Relaxed structures: Fm-3m NaCl(100) on Cmcm DyCl3(001)

3 cells of NaCl(100) on 2 of DyCl3(001), with [011] along [100]; the film is strained by +0.2% and −3.8% in the plane and +0.9% along its normal. The learned potential PET-MAD placed the film on the substrate, for up to three pairs of terminations. DFT then relaxed up to 6 Å on each side of the interface, with the rest of the substrate held and the rest of the film rigid, and the same atoms of each slab alone.

The interface (51 Cl, 10 Dy and 21 Na atoms), relaxed in r2SCAN+rVV10:
82
Lattice="3.7769 0 0 0 11.7985 0 0 0 53.76" pbc="T T F"
Cl 1.886 3.868 6.873
Cl 3.775 9.767 6.873
Cl 1.887 1.003 8.412
Cl 3.775 6.902 8.412
Dy 3.773 2.907 8.547
Dy 1.885 8.806 8.547
Cl 1.886 4.179 10.089
Cl 3.775 10.078 10.089
Cl 0.001 1.736 11.205
Cl 1.89 7.636 11.205
Dy 1.888 3.03 12.772
Cl 0 4.886 12.772
Dy 0 8.929 12.772
Cl 1.888 10.785 12.772
Cl 0 1.742 14.325
Cl 1.888 7.641 14.325
Cl 1.888 4.157 15.452
Cl 0 10.056 15.452
Cl 1.888 1.013 17.004
Dy 0 2.869 17.004
Cl 0 6.913 17.004
Dy 1.888 8.768 17.004
Cl 1.888 4.157 18.556
Cl 0 10.056 18.556
Cl 0 1.742 19.683
Cl 1.888 7.641 19.683
Dy 1.888 3.03 21.236
Cl 0 4.886 21.236
Dy 0 8.929 21.236
Cl 1.888 10.785 21.236
Cl 3.755 1.763 22.833
Cl 1.912 7.624 22.783
Cl 1.85 4.222 23.852
Cl 0.043 10.058 23.908
Dy 1.972 8.723 25.415
Dy 3.705 3.06 25.465
Cl 0.056 6.822 25.513
Cl 1.828 1.163 25.719
Cl 1.775 4.153 27.043
Cl 0.14 9.665 27.084
Cl 2.919 6.863 29.867
Cl 2.989 2.876 30.016
Na 1.069 4.873 30.01
Na 1.006 8.837 30.073
Cl 2.89 10.806 30.105
Na 1.052 0.936 30.158
Na 2.94 2.923 32.831
Cl 1.051 4.893 32.803
Na 2.934 6.849 32.783
Cl 1.042 8.802 32.839
Cl 1.048 0.959 32.889
Na 2.932 10.781 32.865
Na 1.047 0.952 35.644
Cl 2.936 2.918 35.644
Na 1.047 4.884 35.644
Cl 2.936 6.851 35.644
Na 1.047 8.817 35.644
Cl 2.936 10.784 35.644
Cl 1.047 0.952 38.445
Na 2.936 2.918 38.445
Cl 1.047 4.884 38.445
Na 2.936 6.851 38.445
Cl 1.047 8.817 38.445
Na 2.936 10.784 38.445
Na 1.047 0.952 41.246
Cl 2.936 2.918 41.246
Na 1.047 4.884 41.246
Cl 2.936 6.851 41.246
Na 1.047 8.817 41.246
Cl 2.936 10.784 41.246
Cl 1.052 0.951 44.032
Cl 1.052 4.884 44.032
Cl 1.052 8.817 44.032
Na 2.946 2.922 44.063
Na 2.946 6.854 44.063
Na 2.946 10.787 44.063
Na 1.051 0.95 46.788
Na 1.051 4.883 46.788
Na 1.051 8.816 46.788
Cl 2.939 2.915 46.901
Cl 2.939 6.848 46.901
Cl 2.939 10.781 46.901

The strained slab of Fm-3m NaCl(100) alone (21 Cl and 21 Na atoms), relaxed in r2SCAN+rVV10:
42
Lattice="3.7769 0 0 0 11.7985 0 0 0 30.24" pbc="T T F"
Cl 2.925 2.921 6.667
Cl 2.926 6.847 6.673
Cl 2.929 10.784 6.67
Na 1.038 0.95 6.783
Na 1.039 4.883 6.783
Na 1.033 8.814 6.785
Cl 1.052 0.955 9.533
Na 2.937 2.92 9.49
Cl 1.048 4.884 9.533
Na 2.944 6.846 9.495
Cl 1.047 8.821 9.533
Na 2.936 10.786 9.493
Na 1.051 0.957 12.316
Cl 2.939 2.923 12.316
Na 1.051 4.89 12.316
Cl 2.939 6.856 12.316
Na 1.051 8.823 12.316
Cl 2.939 10.789 12.316
Cl 1.051 0.957 15.117
Na 2.939 2.923 15.117
Cl 1.051 4.89 15.117
Na 2.939 6.856 15.117
Cl 1.051 8.823 15.117
Na 2.939 10.789 15.117
Na 1.051 0.957 17.917
Cl 2.939 2.923 17.917
Na 1.051 4.89 17.917
Cl 2.939 6.856 17.917
Na 1.051 8.823 17.917
Cl 2.939 10.789 17.917
Cl 1.055 0.957 20.704
Na 2.95 2.927 20.735
Cl 1.055 4.889 20.704
Na 2.95 6.86 20.735
Cl 1.055 8.822 20.704
Na 2.95 10.793 20.735
Na 1.054 0.955 23.459
Na 1.054 4.888 23.459
Na 1.054 8.821 23.459
Cl 2.943 2.921 23.573
Cl 2.943 6.853 23.573
Cl 2.943 10.786 23.573
